Relaxed structures from a DFT study of the reaction O-AlMe2* + H2O → O-AlMe(OH)* + CH4 (co-reactant's ligand exchange; following O-H* + AlMe3 → O-AlMe2* + CH4; the grafted Al is bonded to one O and one OH of the surface) on α-cristobalite SiO2(101) with 4.9 single silanols per nm²

They can include metastable forms and reference structures, such as a clean host or a free molecule. Learned potentials proposed many of the starting structures, and made any amorphous part.

A slab (AlCH19O65Si32), relaxed in r2SCAN+rVV10 with the first 40 atoms held:
118
Lattice="12.8567 0 0 -2.0524 12.6918 0 0 0 25" pbc="T T F"
H 7.08 2.814 6
H 3.353 5.987 6
H -0.375 9.16 6
H 8.755 12.333 6
H 1.73 0.184 6.474
H 10.859 3.357 6.474
H 7.132 6.53 6.474
H 3.405 9.703 6.474
O 5.86 1.102 7.332
O 2.133 4.275 7.332
O 11.262 7.448 7.332
O 7.535 10.621 7.332
Si 6.589 2.542 7.355
Si 2.862 5.715 7.355
Si -0.866 8.888 7.355
Si 8.264 12.061 7.355
Si 2.254 0.295 7.843
O 9.267 0.518 7.774
Si 11.383 3.467 7.843
O 5.539 3.691 7.774
Si 7.656 6.64 7.843
O 1.812 6.864 7.774
Si 3.929 9.813 7.843
O 10.941 10.037 7.774
O 0 2.816 7.898
O 9.129 5.989 7.898
O 5.402 9.162 7.898
O 1.675 12.335 7.898
Si 5.232 0.017 8.345
O 2.383 1.84 8.29
Si 1.505 3.19 8.345
O 11.512 5.013 8.29
Si 10.634 6.363 8.345
O 7.785 8.186 8.29
Si 6.907 9.536 8.345
O 4.058 11.358 8.29
O 7.806 2.577 8.414
O 4.078 5.75 8.414
O 0.351 8.923 8.414
O 9.481 12.096 8.414
Si 9.107 1.72 8.851
O 10.407 2.676 8.864
Si 5.378 4.892 8.853
O 6.679 5.85 8.863
Si 1.649 8.063 8.85
O 2.953 9.019 8.863
Si 10.784 11.237 8.856
O -0.777 12.199 8.861
O 5.227 0.673 9.82
O 1.519 3.843 9.817
O 10.646 7.009 9.822
O 6.918 10.176 9.827
O 1.447 7.461 10.333
O 8.925 1.141 10.352
O 5.198 4.317 10.352
O 10.624 10.657 10.356
O 0.053 2.203 11.244
Si 4.538 0.45 11.261
Si 0.838 3.62 11.257
O 9.17 5.385 11.256
Si 9.971 6.793 11.267
O 5.454 8.545 11.274
Si 6.257 9.947 11.274
O 1.72 11.724 11.256
O 3.546 1.67 11.615
O -0.179 4.833 11.578
O 8.969 8.017 11.594
O 5.244 11.17 11.606
Si 9.414 1.382 11.878
Si 5.667 4.542 11.888
Si 1.926 7.701 11.862
Si -1.756 10.887 11.893
O 3.394 7.071 12.104
O 10.872 0.765 12.155
O 9.519 2.95 12.228
O 7.134 3.929 12.155
O 5.788 6.112 12.244
O 2.066 9.267 12.188
O -0.295 10.282 12.186
O -1.655 12.463 12.23
O 5.738 0.497 12.363
Si 12.425 1.144 12.38
O 1.997 3.655 12.383
Si 8.68 4.322 12.384
O 11.13 6.811 12.395
Si 4.928 7.47 12.377
O 7.414 9.988 12.403
Si 1.267 10.661 12.418
Si -0.402 5.947 12.738
Si 5.01 12.345 12.679
O 8.346 0.605 12.833
Si 3.317 2.802 12.76
O 4.607 3.774 12.839
O 0.873 6.937 12.828
Si 8.749 9.134 12.75
O 10.018 10.129 12.833
O -0.193 1.809 13.846
O 1.648 11.278 13.83
O 8.919 4.968 13.857
O 5.096 8.12 13.862
O 4.611 11.639 14.139
H 0.71 1.757 14.189
O 2.93 2.141 14.189
H 9.828 4.936 14.186
O -0.756 5.221 14.151
O 8.397 8.426 14.171
H 5.978 8.076 14.252
H -0.308 4.395 14.362
H 8.866 7.621 14.411
H 5.117 10.879 14.464
H 3.549 1.576 14.665
Al 2.859 11.423 15.07
H 3.378 9.126 15.48
H 5.205 1.246 15.665
O 3.375 10.001 15.868
C 4.785 0.353 16.145
H 3.773 0.593 16.485
H 5.379 0.22 17.054
